Relaxed structures: P63mc BeO(10-10) on I4/mmm K2HgO2(001)

6 cells of BeO(10-10) on 5 of K2HgO2(001), with [1-210] along [1-10]; the film is strained by +4.1% and +1.4% in the plane and −0.9% along its normal. The learned potential PET-MAD placed the film on the substrate, for up to three pairs of terminations. DFT then relaxed up to 6 Å on each side of the interface, with the rest of the substrate held and the rest of the film rigid, and the same atoms of each slab alone.

The interface (84 Be, 15 Hg, 30 K and 114 O atoms), relaxed in r2SCAN+rVV10:
243
Lattice="3.856 3.856 0 -11.5679 7.7119 0 0 0 50.4" pbc="T T F"
K -1.921 1.931 7.306
K -5.777 5.787 7.306
K -1.921 5.787 7.306
K -9.633 9.643 7.306
K -5.777 9.643 7.306
O -3.848 3.859 7.727
O 0.008 3.859 7.727
O -11.56 7.715 7.727
O -7.704 7.715 7.727
O -3.848 7.715 7.727
Hg 0.004 0.003 9.701
Hg -3.852 3.859 9.701
Hg 0.004 3.859 9.701
Hg -7.708 7.715 9.701
Hg -3.852 7.715 9.701
O -3.861 3.855 11.672
O -0.005 3.855 11.672
O 3.851 3.855 11.672
O -7.717 7.711 11.672
O -3.861 7.711 11.672
K -1.928 1.928 12.057
K 1.928 1.928 12.057
K -5.784 5.784 12.057
K -1.928 5.784 12.057
K -5.784 9.64 12.057
K 0 0 14.297
K -3.856 3.856 14.297
K 0 3.856 14.297
K -7.712 7.712 14.297
K -3.856 7.712 14.297
O -1.928 1.928 14.688
O 1.928 1.928 14.688
O -5.784 5.784 14.688
O -1.928 5.784 14.688
O -5.784 9.64 14.688
Hg -1.928 1.928 16.674
Hg 1.928 1.928 16.674
Hg -5.784 5.784 16.674
Hg -1.928 5.784 16.674
Hg -5.784 9.64 16.674
O -1.928 1.928 18.66
O 1.928 1.928 18.66
O -5.784 5.784 18.66
O -1.928 5.784 18.66
O -5.784 9.64 18.66
K 0 0 19.051
K -3.856 3.856 19.051
K 0 3.856 19.051
K -7.712 7.712 19.051
K -3.856 7.712 19.051
K -1.928 1.928 21.291
K 1.928 1.928 21.291
K -5.784 5.784 21.291
K -1.928 5.784 21.291
K -5.784 9.64 21.291
O -0.005 0.005 21.641
O -3.852 7.709 21.614
O 0.01 3.846 21.69
O -3.866 3.866 21.746
O -7.711 7.711 21.783
Hg -0.03 0.028 23.613
Hg -3.835 7.689 23.585
Hg 0.051 3.803 23.66
Hg -3.899 3.896 23.717
Hg -7.709 7.706 23.752
O -3.833 7.684 25.541
O -0.031 0.026 25.573
O 0.054 3.797 25.631
O -3.896 3.892 25.696
O -7.708 7.704 25.739
K -5.801 9.653 25.874
K -1.995 1.991 25.951
K -1.84 5.692 25.998
K -5.812 5.808 26.028
K -9.597 9.593 26.084
O -1.605 3.527 28.598
O -6.735 4.821 28.61
O 0.326 5.458 28.598
O -4.825 6.731 28.61
O -9.949 8.033 28.603
O -8.036 9.945 28.603
Be -0.53 2.469 28.777
Be 1.383 4.382 28.777
Be -3.757 5.667 28.778
Be -8.875 6.972 28.768
Be -1.815 7.609 28.778
Be -6.976 8.871 28.768
O -0.999 0.995 29.212
O 0.935 2.918 29.235
Be -2.988 2.984 29.193
O -4.209 4.205 29.245
Be -1.048 4.901 29.201
O -2.28 6.132 29.206
Be -6.196 6.192 29.232
Be -4.267 8.119 29.17
O -5.496 9.348 29.192
Be -9.401 9.397 29.234
Be -7.483 11.335 29.165
O -7.42 7.416 29.254
Be -1.407 1.403 30.861
O -2.596 2.592 30.855
Be 0.523 3.329 30.869
O -0.668 4.52 30.853
Be -4.617 4.614 30.869
O -5.81 5.806 30.865
Be -2.694 6.546 30.864
O -3.881 7.734 30.852
Be -7.829 7.825 30.87
O -9.023 9.02 30.862
Be -5.907 9.76 30.857
O -7.095 10.947 30.85
O -0.033 1.955 31.575
Be -2.024 3.947 31.584
O 1.897 3.885 31.575
Be -7.168 5.231 31.586
O -3.243 5.171 31.576
Be -0.095 5.877 31.584
O -8.39 6.452 31.576
O -1.319 7.095 31.576
Be -5.235 7.164 31.586
Be -10.381 8.443 31.585
O -6.456 8.386 31.576
Be -8.447 10.377 31.585
Be -0.431 2.355 33.135
O -1.637 3.562 33.142
Be 1.497 4.283 33.135
O -6.779 4.847 33.142
O 0.291 5.49 33.142
Be -3.644 5.568 33.135
O -4.851 6.775 33.142
Be -8.785 6.854 33.135
Be -1.716 7.496 33.135
O -9.992 8.06 33.142
Be -6.857 8.782 33.135
O -8.064 9.989 33.142
O -0.996 0.99 33.895
O 0.932 2.918 33.895
Be -3 2.999 33.902
O -4.209 4.204 33.895
Be -1.072 4.927 33.902
O -2.281 6.132 33.895
Be -6.213 6.212 33.902
O -7.423 7.417 33.895
Be -4.285 8.14 33.902
O -5.495 9.345 33.895
Be -9.427 9.426 33.902
Be -7.499 11.354 33.902
Be -1.395 1.391 35.441
O -2.601 2.598 35.449
Be 0.533 3.319 35.441
O -0.673 4.526 35.449
Be -4.608 4.604 35.441
O -5.815 5.811 35.449
Be -2.68 6.532 35.441
O -3.887 7.739 35.449
Be -7.821 7.818 35.441
O -9.028 9.024 35.449
Be -5.893 9.746 35.441
O -7.1 10.953 35.449
O -0.032 1.954 36.201
O 1.896 3.882 36.201
Be -2.036 3.963 36.209
Be -7.177 5.248 36.209
O -3.245 5.168 36.201
Be -0.108 5.891 36.209
O -8.387 6.453 36.201
O -1.317 7.096 36.201
Be -5.249 7.176 36.209
O -6.459 8.381 36.201
Be -10.391 8.462 36.209
Be -8.463 10.39 36.209
Be -0.431 2.355 37.748
Be 1.497 4.283 37.748
Be -3.644 5.568 37.748
Be -8.785 6.854 37.748
Be -1.716 7.496 37.748
Be -6.857 8.782 37.748
O -1.637 3.562 37.755
O -6.779 4.847 37.755
O 0.291 5.49 37.755
O -4.851 6.775 37.755
O -9.992 8.06 37.755
O -8.064 9.989 37.755
O -0.996 0.99 38.508
O 0.932 2.918 38.508
Be -3 2.999 38.515
O -4.209 4.204 38.508
Be -1.072 4.927 38.515
O -2.281 6.132 38.508
Be -6.213 6.212 38.515
O -7.423 7.417 38.508
Be -4.285 8.14 38.515
O -5.495 9.345 38.508
Be -9.427 9.426 38.515
Be -7.499 11.354 38.515
Be -1.381 1.378 40.063
O -2.599 2.597 40.068
Be 0.547 3.306 40.063
O -0.671 4.525 40.068
Be -4.595 4.591 40.063
O -5.813 5.81 40.068
Be -2.667 6.519 40.063
O -3.885 7.738 40.068
Be -7.808 7.804 40.063
O -9.026 9.023 40.068
Be -5.88 9.732 40.063
O -7.098 10.951 40.068
O -0.024 1.948 40.791
O 1.904 3.876 40.791
Be -2.046 3.972 40.775
O -3.237 5.161 40.791
Be -7.188 5.257 40.775
Be -0.118 5.9 40.775
O -8.378 6.447 40.791
O -1.309 7.089 40.791
Be -5.26 7.185 40.775
O -6.45 8.374 40.791
Be -10.401 8.47 40.775
Be -8.473 10.398 40.775
Be -0.41 2.333 42.446
O -1.635 3.558 42.408
Be 1.518 4.261 42.446
O -6.776 4.843 42.408
Be -3.623 5.546 42.446
O 0.293 5.486 42.408
Be -8.764 6.832 42.446
O -4.848 6.771 42.408
Be -1.695 7.474 42.446
O -9.989 8.056 42.408
Be -6.836 8.759 42.446
O -8.061 9.985 42.408
Be -3.108 3.104 42.842
Be -1.18 5.032 42.842
Be -6.322 6.317 42.842
Be -4.394 8.245 42.842
Be -9.535 9.53 42.842
Be -7.607 11.459 42.842
O -0.959 0.954 43.039
O 0.969 2.882 43.039
O -4.172 4.167 43.039
O -2.244 6.095 43.039
O -7.386 7.38 43.039
O -5.458 9.308 43.039

The strained slab of P63mc BeO(10-10) alone (84 Be and 84 O atoms), relaxed in r2SCAN+rVV10:
168
Lattice="3.856 3.856 0 -11.5679 7.7119 0 0 0 28" pbc="T T F"
O -1.603 3.528 6.778
O -6.744 4.813 6.778
O 0.325 5.456 6.778
O -4.816 6.741 6.778
O -9.958 8.027 6.778
O -8.03 9.954 6.778
Be -0.541 2.466 6.966
Be 1.387 4.394 6.966
Be -3.754 5.679 6.966
Be -8.895 6.964 6.966
Be -1.826 7.607 6.966
Be -6.967 8.892 6.966
O -0.998 0.994 7.406
O 0.93 2.922 7.406
Be -2.983 2.979 7.365
O -4.211 4.208 7.406
Be -1.055 4.907 7.365
O -2.283 6.136 7.406
Be -6.196 6.193 7.364
O -7.424 7.421 7.406
Be -4.268 8.121 7.365
O -5.496 9.349 7.406
Be -9.409 9.406 7.364
Be -7.481 11.334 7.365
Be -1.406 1.403 9.043
O -2.596 2.593 9.032
Be 0.522 3.331 9.043
O -0.668 4.521 9.032
Be -4.62 4.616 9.043
O -5.81 5.806 9.032
Be -2.691 6.544 9.043
O -3.882 7.734 9.032
Be -7.833 7.83 9.043
O -9.023 9.02 9.032
Be -5.905 9.758 9.043
O -7.095 10.948 9.032
O -0.033 1.957 9.753
Be -2.024 3.949 9.758
O 1.895 3.885 9.753
Be -7.165 5.234 9.758
O -3.246 5.171 9.753
Be -0.096 5.877 9.758
O -8.387 6.456 9.753
O -1.318 7.099 9.753
Be -5.237 7.162 9.758
Be -10.378 8.447 9.758
O -6.459 8.384 9.753
Be -8.45 10.375 9.758
Be -0.431 2.356 11.31
O -1.638 3.563 11.317
Be 1.497 4.284 11.31
O -6.779 4.848 11.317
O 0.29 5.491 11.317
Be -3.644 5.57 11.31
O -4.851 6.777 11.317
Be -8.786 6.855 11.31
Be -1.716 7.498 11.31
O -9.992 8.062 11.317
Be -6.858 8.783 11.31
O -8.064 9.99 11.317
O -0.996 0.992 12.07
O 0.932 2.92 12.07
Be -3 3 12.077
O -4.21 4.205 12.07
Be -1.072 4.928 12.077
O -2.282 6.133 12.07
Be -6.214 6.214 12.077
O -7.423 7.418 12.07
Be -4.286 8.142 12.077
O -5.495 9.346 12.07
Be -9.427 9.427 12.077
Be -7.499 11.355 12.077
Be -1.395 1.392 13.616
O -2.602 2.599 13.624
Be 0.533 3.32 13.616
O -0.674 4.527 13.624
Be -4.608 4.606 13.616
O -5.815 5.812 13.624
Be -2.68 6.534 13.616
O -3.887 7.74 13.624
Be -7.822 7.819 13.616
O -9.028 9.026 13.624
Be -5.894 9.747 13.616
O -7.1 10.954 13.624
O -0.032 1.956 14.376
O 1.896 3.884 14.376
Be -2.036 3.964 14.384
Be -7.178 5.25 14.384
O -3.246 5.169 14.376
Be -0.108 5.892 14.384
O -8.387 6.454 14.376
O -1.318 7.097 14.376
Be -5.25 7.178 14.384
O -6.459 8.382 14.376
Be -10.391 8.463 14.384
Be -8.463 10.391 14.384
Be -0.431 2.356 15.923
O -1.638 3.563 15.93
Be 1.497 4.284 15.923
O -6.779 4.848 15.93
O 0.29 5.491 15.93
Be -3.644 5.57 15.923
O -4.851 6.777 15.93
Be -8.786 6.855 15.923
Be -1.716 7.498 15.923
O -9.992 8.062 15.93
Be -6.858 8.783 15.923
O -8.064 9.99 15.93
O -0.996 0.992 16.683
O 0.932 2.92 16.683
Be -3 3 16.69
O -4.21 4.205 16.683
Be -1.072 4.928 16.69
O -2.282 6.133 16.683
Be -6.214 6.214 16.69
O -7.423 7.418 16.683
Be -4.286 8.142 16.69
O -5.495 9.346 16.683
Be -9.427 9.427 16.69
Be -7.499 11.355 16.69
Be -1.382 1.379 18.238
O -2.6 2.598 18.243
Be 0.546 3.307 18.238
O -0.672 4.526 18.243
Be -4.595 4.592 18.238
O -5.813 5.811 18.243
Be -2.667 6.52 18.238
O -3.885 7.739 18.243
Be -7.808 7.806 18.238
O -9.026 9.025 18.243
Be -5.88 9.734 18.238
O -7.098 10.953 18.243
O -0.024 1.949 18.966
O 1.904 3.877 18.966
Be -2.047 3.973 18.95
O -3.237 5.162 18.966
Be -7.188 5.258 18.95
Be -0.119 5.901 18.95
O -8.379 6.448 18.966
O -1.309 7.09 18.966
Be -5.26 7.186 18.95
O -6.45 8.376 18.966
Be -10.401 8.472 18.95
Be -8.473 10.399 18.95
Be -0.41 2.334 20.621
O -1.635 3.559 20.583
Be 1.518 4.262 20.621
O -6.776 4.845 20.583
Be -3.623 5.548 20.621
O 0.293 5.487 20.583
Be -8.765 6.833 20.621
O -4.848 6.773 20.583
Be -1.695 7.476 20.621
O -9.99 8.058 20.583
Be -6.837 8.761 20.621
O -8.062 9.986 20.583
Be -3.109 3.105 21.017
Be -1.181 5.033 21.017
Be -6.322 6.319 21.017
Be -4.394 8.246 21.017
Be -9.535 9.532 21.017
Be -7.607 11.46 21.017
O -0.959 0.955 21.214
O 0.969 2.883 21.214
O -4.173 4.168 21.214
O -2.245 6.096 21.214
O -7.386 7.382 21.214
O -5.458 9.309 21.214
